Relaxed structures: amorphous Nb0.8Er0.2O2.3 on GaN

The learned potential PET-MAD made the insulator by melting and quenching. DFT then relaxed each cell, the stacks only partly.

A periodic stack with two interfaces, and hydrogen caps where the channel is cut (Er6Ga120H18N120Nb24O78), relaxed in r2SCAN:
366
Lattice="9.5674 5.5237 0 -9.5674 5.5237 0 0 0 48.5814" pbc="T T T"
Ga 1.625 2.764 0.024
Ga 4.781 2.774 0.041
Ga -6.4 5.532 -0.004
Ga 6.383 5.508 0.043
Ga -1.589 8.304 0.044
Ga 1.601 8.257 0.017
Ga -1.566 2.788 0.071
N -3.157 1.839 0.635
N 0.032 1.812 0.625
N -4.794 4.584 0.563
N 1.601 4.62 0.626
N -3.193 7.395 0.648
N 3.214 7.364 0.649
N 1.573 10.105 0.613
N -1.595 4.63 0.665
N 4.785 4.625 0.667
N 7.993 4.627 0.657
N -6.368 7.362 0.674
N -0.007 7.362 0.655
Ga -4.783 4.6 2.548
Ga -3.187 1.842 2.589
Ga 0.007 1.831 2.581
Ga 3.191 1.842 2.602
Ga -1.595 4.615 2.59
Ga 1.595 4.609 2.577
Ga 4.781 4.607 2.599
Ga 7.98 4.609 2.594
Ga -3.19 7.368 2.583
Ga -0.001 7.362 2.592
Ga 3.194 7.364 2.586
Ga 1.587 10.124 2.572
N 0 0 3.237
N -4.784 2.762 3.237
N -1.595 2.762 3.237
N 1.595 2.762 3.237
N 4.784 2.762 3.237
N -6.378 5.524 3.237
N -3.189 5.524 3.237
N 0 5.524 3.237
N 3.189 5.524 3.237
N 6.378 5.524 3.237
N -1.595 8.286 3.237
N 1.595 8.286 3.237
Ga 0 0 5.194
Ga -4.784 2.762 5.194
Ga -1.595 2.762 5.194
Ga 1.595 2.762 5.194
Ga 4.784 2.762 5.194
Ga -6.378 5.524 5.194
Ga -3.189 5.524 5.194
Ga 0 5.524 5.194
Ga 3.189 5.524 5.194
Ga 6.378 5.524 5.194
Ga -1.595 8.286 5.194
Ga 1.595 8.286 5.194
N -3.189 1.841 5.834
N 0 1.841 5.834
N 3.189 1.841 5.834
N -7.973 4.603 5.834
N -4.784 4.603 5.834
N -1.595 4.603 5.834
N 1.595 4.603 5.834
N 4.784 4.603 5.834
N 7.973 4.603 5.834
N -3.189 7.365 5.834
N 0 7.365 5.834
N 3.189 7.365 5.834
Ga -3.189 1.841 7.792
Ga 0 1.841 7.792
Ga 3.189 1.841 7.792
Ga -7.973 4.603 7.792
Ga -4.784 4.603 7.792
Ga -1.595 4.603 7.792
Ga 1.595 4.603 7.792
Ga 4.784 4.603 7.792
Ga 7.973 4.603 7.792
Ga -3.189 7.365 7.792
Ga 0 7.365 7.792
Ga 3.189 7.365 7.792
N 0 0 8.432
N -4.784 2.762 8.432
N -1.595 2.762 8.432
N 1.595 2.762 8.432
N 4.784 2.762 8.432
N -6.378 5.524 8.432
N -3.189 5.524 8.432
N 0 5.524 8.432
N 3.189 5.524 8.432
N 6.378 5.524 8.432
N -1.595 8.286 8.432
N 1.595 8.286 8.432
Ga 0 0 10.389
Ga -4.784 2.762 10.389
Ga -1.595 2.762 10.389
Ga 1.595 2.762 10.389
Ga 4.784 2.762 10.389
Ga -6.378 5.524 10.389
Ga -3.189 5.524 10.389
Ga 0 5.524 10.389
Ga 3.189 5.524 10.389
Ga 6.378 5.524 10.389
Ga -1.595 8.286 10.389
Ga 1.595 8.286 10.389
N -3.189 1.841 11.029
N 0 1.841 11.029
N 3.189 1.841 11.029
N -7.973 4.603 11.029
N -4.784 4.603 11.029
N -1.595 4.603 11.029
N 1.595 4.603 11.029
N 4.784 4.603 11.029
N 7.973 4.603 11.029
N -3.189 7.365 11.029
N 0 7.365 11.029
N 3.189 7.365 11.029
H -3.189 1.841 12.049
H 0 1.841 12.049
H 3.189 1.841 12.049
H -7.973 4.603 12.049
H -1.595 4.603 12.049
H 4.784 4.603 12.049
H -3.189 7.365 12.049
H 0 7.365 12.049
H 3.189 7.365 12.049
H -3.189 1.841 16.009
H 0 1.841 16.009
H 3.189 1.841 16.009
H -7.973 4.603 16.009
H -1.595 4.603 16.009
H 4.784 4.603 16.009
H -3.189 7.365 16.009
H 0 7.365 16.009
H 3.189 7.365 16.009
N -3.189 1.841 17.029
N 0 1.841 17.029
N 3.189 1.841 17.029
N -7.973 4.603 17.029
N -4.784 4.603 17.029
N -1.595 4.603 17.029
N 1.595 4.603 17.029
N 4.784 4.603 17.029
N 7.973 4.603 17.029
N -3.189 7.365 17.029
N 0 7.365 17.029
N 3.189 7.365 17.029
Ga 0 0 17.669
Ga -4.784 2.762 17.669
Ga -1.595 2.762 17.669
Ga 1.595 2.762 17.669
Ga 4.784 2.762 17.669
Ga -6.378 5.524 17.669
Ga -3.189 5.524 17.669
Ga 0 5.524 17.669
Ga 3.189 5.524 17.669
Ga 6.378 5.524 17.669
Ga -1.595 8.286 17.669
Ga 1.595 8.286 17.669
N 0 0 19.626
N -4.784 2.762 19.626
N -1.595 2.762 19.626
N 1.595 2.762 19.626
N 4.784 2.762 19.626
N -6.378 5.524 19.626
N -3.189 5.524 19.626
N 0 5.524 19.626
N 3.189 5.524 19.626
N 6.378 5.524 19.626
N -1.595 8.286 19.626
N 1.595 8.286 19.626
Ga -3.189 1.841 20.266
Ga 0 1.841 20.266
Ga 3.189 1.841 20.266
Ga -7.973 4.603 20.266
Ga -4.784 4.603 20.266
Ga -1.595 4.603 20.266
Ga 1.595 4.603 20.266
Ga 4.784 4.603 20.266
Ga 7.973 4.603 20.266
Ga -3.189 7.365 20.266
Ga 0 7.365 20.266
Ga 3.189 7.365 20.266
N -3.189 1.841 22.223
N 0 1.841 22.223
N 3.189 1.841 22.223
N -7.973 4.603 22.223
N -4.784 4.603 22.223
N -1.595 4.603 22.223
N 1.595 4.603 22.223
N 4.784 4.603 22.223
N 7.973 4.603 22.223
N -3.189 7.365 22.223
N 0 7.365 22.223
N 3.189 7.365 22.223
Ga 0 0 22.863
Ga -4.784 2.762 22.863
Ga -1.595 2.762 22.863
Ga 1.595 2.762 22.863
Ga 4.784 2.762 22.863
Ga -6.378 5.524 22.863
Ga -3.189 5.524 22.863
Ga 0 5.524 22.863
Ga 3.189 5.524 22.863
Ga 6.378 5.524 22.863
Ga -1.595 8.286 22.863
Ga 1.595 8.286 22.863
N 0 0 24.82
N -4.784 2.762 24.82
N -1.595 2.762 24.82
N 1.595 2.762 24.82
N 4.784 2.762 24.82
N -6.378 5.524 24.82
N -3.189 5.524 24.82
N 0 5.524 24.82
N 3.189 5.524 24.82
N 6.378 5.524 24.82
N -1.595 8.286 24.82
N 1.595 8.286 24.82
Ga 0.001 1.842 25.45
Ga -3.184 1.851 25.449
Ga 1.59 4.604 25.449
Ga 4.782 4.601 25.427
Ga 7.97 4.602 25.44
Ga -4.792 4.617 25.486
Ga -1.599 4.611 25.473
Ga -6.384 7.355 25.457
Ga -3.184 7.357 25.49
Ga 0.003 7.367 25.471
Ga 3.19 7.364 25.454
Ga 1.593 10.12 25.492
N 0.008 1.842 27.397
N -3.167 1.877 27.406
N -4.83 4.639 27.447
N -1.607 4.631 27.434
N 1.579 4.605 27.393
N 4.788 4.589 27.355
N 7.941 4.61 27.372
N -6.398 7.339 27.402
N 3.209 7.344 27.398
N -0.001 7.371 27.434
N -3.177 7.344 27.485
N 1.558 10.09 27.472
Ga 6.358 5.541 27.948
Ga -4.789 2.776 28.007
Ga -1.568 2.779 28.032
Ga 1.603 2.756 28
Ga -0.002 5.544 28.041
Ga 3.205 5.494 27.996
Ga 9.525 5.532 28.028
Ga -4.796 8.277 27.987
Ga -3.214 5.496 28.144
Ga 1.617 8.238 28.093
Ga -1.587 8.313 28.06
Ga -6.441 5.526 28.151
O 4.508 2.797 29.787
O -4.704 2.902 29.826
O -1.21 3.052 29.849
O 3.187 5.274 29.828
O 9.114 5.636 29.82
O 6.09 5.706 29.776
O 1.583 2.887 29.889
O 0.151 5.493 29.949
O 1.854 7.808 29.887
O -1.385 8.589 29.87
O -3.283 5.209 29.992
O -6.807 5.574 29.964
Nb 0.177 3.826 30.795
Nb 3.451 3.478 31.126
Nb 2.286 6.513 31.149
Nb -0.892 9.887 31.097
Nb -3.949 3.936 31.184
Nb 5.76 6.061 31.508
O 1.898 4.616 31.804
Nb -7.045 5.522 31.847
O 0.871 10.001 31.806
O -3.176 2.293 31.899
O 3.904 6.88 31.896
O 2.966 1.885 32.015
O -5.565 4.419 32.065
O 4.763 4.409 32.062
O 7.392 5.325 32.144
O -1.311 8.343 32.539
O -0.411 3.591 32.597
O 1.225 7.099 32.691
O -3.028 4.752 32.837
Nb -0.194 7.654 33.736
O -7.404 5.591 33.792
Nb -1.586 4.357 33.88
O -0.91 6.054 34.471
O 0.213 9.034 34.911
O -1.866 3.24 35.222
Nb -8.432 5.196 35.328
O 0.032 1.031 35.693
O -7.42 4.763 36.733
Er -1.121 2.318 37.197
O -1.708 4.385 37.989
O 2.568 1.627 38.31
O -3.023 2.227 38.289
O 0.562 3.249 38.326
O 8.676 5.954 38.318
O 0.37 6.377 38.399
O -4.691 4.763 38.555
Er -6.763 5.101 38.778
Nb -3.338 3.747 39.242
Nb -0.295 4.751 39.237
O -1.175 8.7 39.176
O 6.045 5.077 39.417
Nb 7.842 4.975 39.588
O 1.751 8.839 39.586
Nb 1.867 2.397 39.828
Nb 0.325 7.726 39.798
O -1.961 4.601 40.401
O 3.316 3.291 40.45
O -7.708 6.177 40.631
O 0.499 3.61 40.723
O -4.237 3.091 40.804
O 0.087 6.09 40.815
Er 4.802 4.675 41.124
O 8.637 5.647 41.195
O 3.503 6.354 41.568
O -0.059 8.518 41.668
O -2.936 9.047 41.68
O 6.056 6.262 42.042
Nb 4.284 7.87 42.225
O 2.976 9.116 42.202
Er 1.164 10.262 42.182
Er -0.843 4.702 42.3
O -1.466 2.62 42.541
Nb 7.671 6.444 42.839
Nb -1.668 8.372 42.793
O -1.981 6.569 42.896
O -0.84 10.293 43.649
O 5.3 7.96 43.908
O -7.754 5.201 44.147
O 0.211 7.285 44.422
O -1.121 4.6 44.474
O 4.602 4.788 44.517
O 3.158 7.019 44.506
O 3.038 2.152 44.599
O -2.428 8.618 44.56
O 0.234 2.005 44.664
O 6.958 6.201 44.663
O 1.637 4.642 44.846
Nb 4.977 6.679 45.283
Nb -7.78 6.464 45.401
Er -1.79 6.565 45.422
Nb 3.409 3.78 45.541
Nb 1.564 6.649 45.467
Nb -0.054 3.606 45.624
Nb 7.88 4.621 45.676
O 9.405 5.452 46.563
O 1.625 2.874 46.748
O 3.253 5.538 46.697
O 0.047 5.59 46.689
O 4.98 7.789 46.741
O 4.479 3.023 46.831
O 6.433 5.299 46.761
O -6.828 5.737 46.812
O -3.088 5.776 46.757
O 1.647 7.928 46.803
O -1.468 8.538 46.79
O -1.259 2.996 46.864
Ga -3.187 5.544 48.507
Ga 4.805 8.248 48.544
Ga 0.003 11.032 48.508
Ga -0.01 5.536 48.568
Ga 3.207 5.537 48.565

A periodic stack with two interfaces, and hydrogen caps where the channel is cut (Er6Ga120H18N120Nb24O78), relaxed in r2SCAN:
366
Lattice="9.5674 5.5237 0 -9.5674 5.5237 0 0 0 48.0549" pbc="T T T"
Ga 4.782 2.781 0.02
Ga 6.343 5.538 0.036
Ga 1.591 8.292 0.043
Ga 4.769 8.289 0.014
Ga -6.403 5.54 0.088
Ga 3.155 5.537 0.056
Ga 0 11.023 0.144
N -3.199 1.858 0.637
N 3.178 1.87 0.638
N -1.587 4.595 0.565
N 1.576 4.587 0.634
N 7.935 4.608 0.647
N -3.186 7.382 0.614
N -0.037 7.394 0.627
N -0.015 1.842 0.684
N -4.779 4.618 0.67
N 4.749 4.617 0.69
N 3.187 7.367 0.668
N 1.599 10.114 0.701
Ga -3.189 1.846 2.589
Ga -0.003 1.849 2.611
Ga 3.187 1.851 2.593
Ga -4.779 4.604 2.598
Ga -1.592 4.601 2.556
Ga 1.591 4.599 2.586
Ga 4.777 4.605 2.61
Ga 7.962 4.597 2.597
Ga -3.186 7.368 2.574
Ga -0.01 7.37 2.575
Ga 3.192 7.366 2.605
Ga 1.599 10.121 2.629
N 0 0 3.237
N -4.784 2.762 3.237
N -1.595 2.762 3.237
N 1.595 2.762 3.237
N 4.784 2.762 3.237
N -6.378 5.524 3.237
N -3.189 5.524 3.237
N 0 5.524 3.237
N 3.189 5.524 3.237
N 6.378 5.524 3.237
N -1.595 8.286 3.237
N 1.595 8.286 3.237
Ga 0 0 5.194
Ga -4.784 2.762 5.194
Ga -1.595 2.762 5.194
Ga 1.595 2.762 5.194
Ga 4.784 2.762 5.194
Ga -6.378 5.524 5.194
Ga -3.189 5.524 5.194
Ga 0 5.524 5.194
Ga 3.189 5.524 5.194
Ga 6.378 5.524 5.194
Ga -1.595 8.286 5.194
Ga 1.595 8.286 5.194
N -3.189 1.841 5.835
N 0 1.841 5.835
N 3.189 1.841 5.835
N -7.973 4.603 5.835
N -4.784 4.603 5.835
N -1.595 4.603 5.835
N 1.595 4.603 5.835
N 4.784 4.603 5.835
N 7.973 4.603 5.835
N -3.189 7.365 5.835
N 0 7.365 5.835
N 3.189 7.365 5.835
Ga -3.189 1.841 7.792
Ga 0 1.841 7.792
Ga 3.189 1.841 7.792
Ga -7.973 4.603 7.792
Ga -4.784 4.603 7.792
Ga -1.595 4.603 7.792
Ga 1.595 4.603 7.792
Ga 4.784 4.603 7.792
Ga 7.973 4.603 7.792
Ga -3.189 7.365 7.792
Ga 0 7.365 7.792
Ga 3.189 7.365 7.792
N 0 0 8.432
N -4.784 2.762 8.432
N -1.595 2.762 8.432
N 1.595 2.762 8.432
N 4.784 2.762 8.432
N -6.378 5.524 8.432
N -3.189 5.524 8.432
N 0 5.524 8.432
N 3.189 5.524 8.432
N 6.378 5.524 8.432
N -1.595 8.286 8.432
N 1.595 8.286 8.432
Ga 0 0 10.389
Ga -4.784 2.762 10.389
Ga -1.595 2.762 10.389
Ga 1.595 2.762 10.389
Ga 4.784 2.762 10.389
Ga -6.378 5.524 10.389
Ga -3.189 5.524 10.389
Ga 0 5.524 10.389
Ga 3.189 5.524 10.389
Ga 6.378 5.524 10.389
Ga -1.595 8.286 10.389
Ga 1.595 8.286 10.389
N -3.189 1.841 11.029
N 0 1.841 11.029
N 3.189 1.841 11.029
N -7.973 4.603 11.029
N -4.784 4.603 11.029
N -1.595 4.603 11.029
N 1.595 4.603 11.029
N 4.784 4.603 11.029
N 7.973 4.603 11.029
N -3.189 7.365 11.029
N 0 7.365 11.029
N 3.189 7.365 11.029
H -3.189 1.841 12.049
H 0 1.841 12.049
H 3.189 1.841 12.049
H -7.973 4.603 12.049
H -1.595 4.603 12.049
H 4.784 4.603 12.049
H -3.189 7.365 12.049
H 0 7.365 12.049
H 3.189 7.365 12.049
H -3.189 1.841 16.009
H 0 1.841 16.009
H 3.189 1.841 16.009
H -7.973 4.603 16.009
H -1.595 4.603 16.009
H 4.784 4.603 16.009
H -3.189 7.365 16.009
H 0 7.365 16.009
H 3.189 7.365 16.009
N -3.189 1.841 17.029
N 0 1.841 17.029
N 3.189 1.841 17.029
N -7.973 4.603 17.029
N -4.784 4.603 17.029
N -1.595 4.603 17.029
N 1.595 4.603 17.029
N 4.784 4.603 17.029
N 7.973 4.603 17.029
N -3.189 7.365 17.029
N 0 7.365 17.029
N 3.189 7.365 17.029
Ga 0 0 17.669
Ga -4.784 2.762 17.669
Ga -1.595 2.762 17.669
Ga 1.595 2.762 17.669
Ga 4.784 2.762 17.669
Ga -6.378 5.524 17.669
Ga -3.189 5.524 17.669
Ga 0 5.524 17.669
Ga 3.189 5.524 17.669
Ga 6.378 5.524 17.669
Ga -1.595 8.286 17.669
Ga 1.595 8.286 17.669
N 0 0 19.626
N -4.784 2.762 19.626
N -1.595 2.762 19.626
N 1.595 2.762 19.626
N 4.784 2.762 19.626
N -6.378 5.524 19.626
N -3.189 5.524 19.626
N 0 5.524 19.626
N 3.189 5.524 19.626
N 6.378 5.524 19.626
N -1.595 8.286 19.626
N 1.595 8.286 19.626
Ga -3.189 1.841 20.266
Ga 0 1.841 20.266
Ga 3.189 1.841 20.266
Ga -7.973 4.603 20.266
Ga -4.784 4.603 20.266
Ga -1.595 4.603 20.266
Ga 1.595 4.603 20.266
Ga 4.784 4.603 20.266
Ga 7.973 4.603 20.266
Ga -3.189 7.365 20.266
Ga 0 7.365 20.266
Ga 3.189 7.365 20.266
N -3.189 1.841 22.223
N 0 1.841 22.223
N 3.189 1.841 22.223
N -7.973 4.603 22.223
N -4.784 4.603 22.223
N -1.595 4.603 22.223
N 1.595 4.603 22.223
N 4.784 4.603 22.223
N 7.973 4.603 22.223
N -3.189 7.365 22.223
N 0 7.365 22.223
N 3.189 7.365 22.223
Ga 0 0 22.863
Ga -4.784 2.762 22.863
Ga -1.595 2.762 22.863
Ga 1.595 2.762 22.863
Ga 4.784 2.762 22.863
Ga -6.378 5.524 22.863
Ga -3.189 5.524 22.863
Ga 0 5.524 22.863
Ga 3.189 5.524 22.863
Ga 6.378 5.524 22.863
Ga -1.595 8.286 22.863
Ga 1.595 8.286 22.863
N 0 0 24.82
N -4.784 2.762 24.82
N -1.595 2.762 24.82
N 1.595 2.762 24.82
N 4.784 2.762 24.82
N -6.378 5.524 24.82
N -3.189 5.524 24.82
N 0 5.524 24.82
N 3.189 5.524 24.82
N 6.378 5.524 24.82
N -1.595 8.286 24.82
N 1.595 8.286 24.82
Ga -4.776 4.595 25.444
Ga -1.598 4.598 25.443
Ga 7.974 4.605 25.435
Ga -3.192 1.844 25.464
Ga 0 1.849 25.477
Ga 3.19 1.846 25.475
Ga -7.97 4.604 25.459
Ga 1.596 4.6 25.484
Ga 4.789 4.598 25.453
Ga -3.191 7.369 25.47
Ga 0 7.364 25.472
Ga 3.196 7.366 25.468
N 0.001 1.86 27.438
N -7.948 4.604 27.415
N -4.746 4.572 27.372
N -1.608 4.586 27.365
N 4.814 4.585 27.387
N -6.369 7.363 27.428
N -3.181 7.37 27.427
N 0.002 7.354 27.447
N 3.209 7.36 27.416
N 6.376 7.356 27.408
N -1.572 10.134 27.351
N 1.604 4.602 27.454
Ga -9.554 5.527 27.996
Ga -6.316 5.508 27.99
Ga -3.188 5.521 28.001
Ga -0.041 5.495 28.018
Ga 3.241 5.518 28.018
Ga 6.408 5.511 27.988
Ga -1.592 8.309 28.041
Ga 1.605 8.275 28.033
Ga 1.602 2.745 28.119
Ga -4.762 2.755 28.088
Ga -1.61 2.762 28.056
Ga -4.771 8.283 28.083
O -0.222 5.204 29.848
O -5.964 5.418 29.803
O -2.998 5.504 29.841
O 6.452 5.517 29.85
O 9.442 5.478 29.831
O -1.552 8.657 29.834
O -1.912 2.868 29.882
O 4.71 2.866 29.925
O 3.393 5.349 29.858
O 1.805 8.312 29.874
O 1.683 2.728 29.963
O -4.805 2.784 29.959
Nb 3.095 9.224 30.842
Nb -1.328 10.151 30.928
Nb -1.831 4.737 31.011
Er 1.591 4.693 30.965
Nb 4.787 4.505 31.074
Er -6.548 7.057 31.127
Nb -3.164 1.87 31.201
O -7.525 5.102 31.729
O 6.458 3.824 31.938
O 5.043 6.257 31.885
O 7.772 6.367 31.884
O 3.394 3.802 32.035
O -2.995 3.537 32.067
O -1.673 6.2 32.244
O -0.182 4.095 32.294
O 1.322 6.286 32.523
O 3.202 8.533 32.503
O -0.522 9.277 32.472
O -6.467 6.941 33.317
Nb -0.047 5.622 33.438
Nb -2.191 8.271 33.365
Er 1.518 9.491 33.565
O -3.757 7.238 33.719
O -0.857 7.236 34.384
Nb -5.372 7.143 34.709
O -2.402 9.366 34.715
O 1.668 7.927 35.142
O 0.555 5.341 35.197
O -8.061 5.161 35.379
O -5.49 5.561 35.598
O 2.981 2.695 35.868
Nb 0.399 7.115 36.116
O -4.045 8.184 36.473
O -0.7 8.618 36.632
O 6.849 5.491 36.78
Nb -7.1 5.427 36.903
Nb -2.46 9.244 36.889
O -0.716 5.948 37.542
Nb 3.801 2.798 37.557
O 1.208 1.045 37.827
O 1.408 7.125 37.813
O 2.64 9.384 37.802
O -5.67 6.561 37.976
O 4.534 4.46 38.355
O 4.722 7.451 38.538
Er 6.334 6.048 38.767
O -2.455 9.311 38.794
O -1.336 1.62 38.955
O 2.546 3.121 39.019
Nb 2.997 7.754 38.971
Nb 0.278 5.9 39.064
Nb 0.372 2.14 39.169
O 0.105 4.028 39.371
O 2.365 5.979 39.682
Nb 3.741 4.219 40.216
O -0.75 6.874 40.222
O 2.867 8.616 40.54
O 4.994 2.997 40.666
O 5.2 5.635 40.715
O 0.745 1.451 40.834
Er -2.254 8.358 40.812
O -0.91 9.978 41.188
O 2.383 3.944 41.547
O -1.922 1.276 42.077
Nb -0.031 0.202 42.16
Nb 5.883 6.454 42.325
O 5.086 8.03 42.359
O -8.101 4.839 42.602
Er 3.066 8.826 42.688
O -2.36 8.417 43.076
Nb 1.739 3.566 43.272
O 0.561 1.981 43.558
O -5.246 4.692 43.749
O 5.461 5.232 43.704
O 0.915 5.042 43.797
O 2.83 7.025 43.843
O 8.729 5.301 44.019
O 0.235 7.911 44.04
O 3.291 3.578 44.165
Nb -1.248 8.958 44.397
Nb 1.448 6.758 45.086
Nb -0.045 1.472 45.406
Nb 4.595 4.687 45.365
Nb -4.879 4.705 45.521
O -1.721 8.519 46.13
O -1.465 2.342 46.18
O 1.292 2.466 46.214
O -4.805 2.985 46.238
O -3.346 5.555 46.193
O 3.118 5.568 46.211
O 0.313 5.735 46.236
O 4.787 3.083 46.252
O -6.334 5.525 46.313
O 5.978 5.525 46.295
O 1.756 8.131 46.286
O 0.123 10.957 46.367
Ga -1.605 2.734 48.028
Ga 1.571 2.75 48.049
Ga -3.185 5.544 48.032
Ga 0.009 5.547 48.007
Ga -1.616 8.315 47.982
